Relaxed structures from a DFT study of anatase TiO2 with 1 Y for Ti and 1 Cl for O in 8 formula units; lowest arrangement found, stress-free

They can include metastable forms, forms that only their symmetry keeps from distorting, and reference structures, such as a clean host or a free molecule. Many lattices were held, and may come from another functional. Learned potentials proposed many of the starting structures, and made any amorphous part.

A crystal, started in the anatase structure (1 Cl, 15 O, 7 Ti and 1 Y atoms), loosely relaxed in PBEsol with the lattice free:
24
Lattice="3.719 4.0027 -0.0373 3.7243 -4.0082 -0.0334 0.0896 0.0049 -10.0564" pbc="T T T"
Ti 3.749 -0.222 -10.016
Ti 3.772 3.925 -9.983
O 3.612 -2.013 -9.706
O 3.93 2.06 -9.737
O 0.081 0.012 -8.087
O 3.822 -0.013 -8.148
Ti 3.927 -2.054 -7.751
Ti 3.848 1.932 -7.848
O 1.957 1.984 -7.778
O 1.936 -2.008 -7.273
O 3.538 2.003 -5.757
O 4.107 -1.987 -5.734
Y 1.966 -1.977 -5.114
Ti 1.994 2.023 -4.822
O 5.69 -0.094 -4.346
O 1.946 0.134 -4.303
O 1.994 2.025 -2.774
Cl 4.857 2.016 -2.596
Ti 5.627 -0.188 -2.41
Ti 1.894 0.241 -2.369
O 3.639 -3.703 -2.006
O 3.628 -0.293 -2.032
O 5.536 -0.174 -0.437
O 1.826 0.164 -0.393

A crystal, started in the anatase structure (1 Cl, 15 O, 7 Ti and 1 Y atoms), loosely relaxed in PBEsol with the lattice free:
24
Lattice="3.8289 3.8231 -0.0951 3.8148 -3.808 -0.1882 0.3547 -0.1147 -10.3098" pbc="T T T"
O 4.273 -2.069 -10.312
O 4.747 1.842 -10.175
O 7.561 -0.253 -8.843
O 4.271 -0.092 -8.751
Ti 4.232 1.808 -8.399
Y 3.717 -2.023 -7.954
Cl 2.336 1.088 -7.237
O 5.552 1.894 -7.181
O 4.019 -1.788 -5.746
Ti 5.556 2.03 -5.113
O 3.839 2.113 -5.122
Ti 5.677 -1.805 -5.024
O 5.786 0.13 -4.733
O 2.03 0.068 -4.546
O 5.627 -1.83 -3.163
O 2.035 -1.836 -2.989
Ti 5.811 0.127 -2.781
Ti 2.037 0.057 -2.605
O 3.918 0.162 -2.304
O 0.097 -0.022 -2.14
O 5.883 -0.163 -0.843
O 2.093 0.134 -0.623
Ti 4.037 -0.138 -0.331
Ti 0.17 0.005 -0.235

A crystal, started in the anatase structure (1 Cl, 15 O, 7 Ti and 1 Y atoms), loosely relaxed in PBEsol with the lattice free:
24
Lattice="3.9185 3.8073 0.0452 3.9237 -3.8124 -0.0881 0.0542 -0.1659 -9.9279" pbc="T T T"
O 4.099 -2.103 -9.719
O 4.054 1.706 -9.726
O 3.79 -0.335 -8.159
O 7.702 -0.121 -8.213
Ti 3.91 -2.151 -7.717
Y 3.888 1.665 -7.491
O 5.582 -2.111 -6.852
O 2.18 -2.115 -6.818
Cl 3.894 2.719 -5.117
Ti 2.141 -1.995 -4.864
O 3.9 -2.115 -4.838
Ti 5.653 -1.986 -4.833
O 2.264 0.066 -4.459
O 5.547 0.063 -4.46
O 1.935 -1.89 -2.873
O 5.91 -1.898 -2.895
Ti 5.925 -0.003 -2.454
Ti 2.071 -0.023 -2.449
O 3.913 -3.782 -2.218
O 3.924 -0.047 -2.099
O 5.9 -0.008 -0.553
O 1.982 -0.025 -0.531
Ti 0.056 -0.013 -0.187
Ti 3.967 -0.001 -0.164

A crystal, started in the anatase structure (1 Cl, 15 O, 7 Ti and 1 Y atoms), loosely relaxed in PBEsol with the lattice free:
24
Lattice="4.0382 3.7489 0.0077 4.0422 -3.7528 0.0266 -0.0426 0.0238 -9.9442" pbc="T T T"
O 4.26 -1.727 -9.643
O 0.228 -0.208 -8.051
O 3.831 0.32 -8.051
Y 4.084 -1.794 -7.418
Ti 4.044 1.888 -7.148
O 6.181 -1.651 -6.754
O 5.967 1.816 -6.757
O 3.993 1.788 -5.223
O 4.003 -1.774 -5.144
Ti 2.238 -1.823 -4.908
Ti 2.186 1.896 -4.91
O 1.848 0.047 -4.54
O 6.082 0.026 -4.429
O 1.985 -1.802 -2.897
O 2.129 1.875 -2.861
Ti 1.654 0.058 -2.58
Ti 6.006 0.054 -2.557
O 3.96 -3.629 -2.089
O 4.273 -0.08 -1.993
O 1.987 -0.156 -0.644
Ti 3.816 -0.073 -0.175
O 3.709 1.939 -0.136
Cl 6.088 0.677 0.007
Ti 4.228 3.568 -0.018

A crystal, started in the anatase structure (1 Cl, 15 O, 7 Ti and 1 Y atoms), relaxed in PBEsol with the lattice free:
24
Lattice="3.861 3.8469 0.0897 3.8586 -3.8445 -0.0875 -0.0029 -0.2183 -9.9406" pbc="T T T"
Y 3.847 -3.863 -10.004
Ti 3.855 -0.051 -9.745
O 3.829 -1.865 -9.255
O 3.828 1.766 -9.249
O 3.881 -3.927 -7.725
O 3.894 -0.071 -7.727
Ti 3.877 -2.126 -7.35
Ti 3.871 1.746 -7.308
O 1.939 -2.018 -6.982
O 5.804 -2.025 -6.984
O 3.863 -2.005 -5.356
O 3.868 1.739 -5.337
Ti 1.955 -2.019 -5.069
Ti 2.008 1.816 -4.971
O 1.876 -0.131 -4.584
O 5.866 -0.133 -4.581
O 2.251 1.71 -2.985
O 5.466 1.714 -2.993
Ti 1.798 -0.018 -2.63
Ti 5.906 -0.013 -2.64
Cl 3.857 -1.06 -2.388
O 7.712 -0.053 -2.235
O 2.145 0.202 -0.67
O 5.555 0.212 -0.662

A crystal, started in the anatase structure (Ti7YO15Cl), relaxed in r2SCAN+rVV10 with the lattice free:
{"group": "Cm", "cell": {"a": 7.701, "b": 7.698, "c": 9.984, "beta": 93.27}, "sites": [["Cl", "2a", 0.3619, 0, 0.2355], ["O", "2a", 0.0141, 0, 0.7684], ["O", "2a", 0.0163, 0.5, 0.777], ["O", "2a", 0.2405, 0.5, 0.5421], ["O", "2a", 0.255, 0, 0.5344], ["O", "2a", 0.2617, 0.5, 0.935], ["O", "2a", 0.2891, 0, 0.9263], ["O", "2a", 0.4936, 0.5, 0.2246], ["O", "4b", 0.0326, 0.2808, 0.0685], ["O", "4b", 0.227, 0.2936, 0.3064], ["O", "4b", 0.2594, 0.2502, 0.6981], ["O", "4b", 0.4945, 0.2596, 0.4606], ["Ti", "2a", 0.0274, 0.5, 0.9793], ["Ti", "2a", 0.2474, 0, 0.7351], ["Ti", "2a", 0.2517, 0.5, 0.74], ["Ti", "4b", 0.0014, 0.2342, 0.2656], ["Ti", "4b", 0.2512, 0.2536, 0.5051], ["Y", "2a", 0.0332, 0, 0.9987]]}

A crystal, started in the anatase structure (1 Cl, 15 O, 7 Ti and 1 Y atoms), relaxed in LDA with the lattice free:
24
Lattice="3.8215 3.7807 0.1257 3.8229 -3.7831 -0.0802 -0.0584 -0.2526 -9.8978" pbc="T T T"
Y 3.719 -3.783 -9.966
Ti 3.745 -0.049 -9.678
O 3.544 -1.828 -9.184
O 3.594 1.736 -9.173
O 3.985 -0.078 -7.7
O 0.084 -0.087 -7.632
Ti 3.846 -2.013 -7.302
Ti 3.844 1.793 -7.25
O 1.932 -1.968 -6.94
O 1.932 1.769 -6.854
O 3.828 -2.01 -5.323
O 3.825 1.676 -5.3
Ti 1.95 1.718 -4.935
Ti 5.719 1.744 -4.913
O 1.864 -0.176 -4.546
O 5.788 -0.174 -4.526
O 2.202 1.639 -2.974
O 5.385 1.638 -2.946
Ti 1.758 -0.103 -2.579
Ti 5.822 -0.109 -2.602
Cl 3.794 -1.148 -2.269
O 3.78 3.633 -2.097
O 2.077 0.23 -0.689
O 5.463 0.228 -0.636
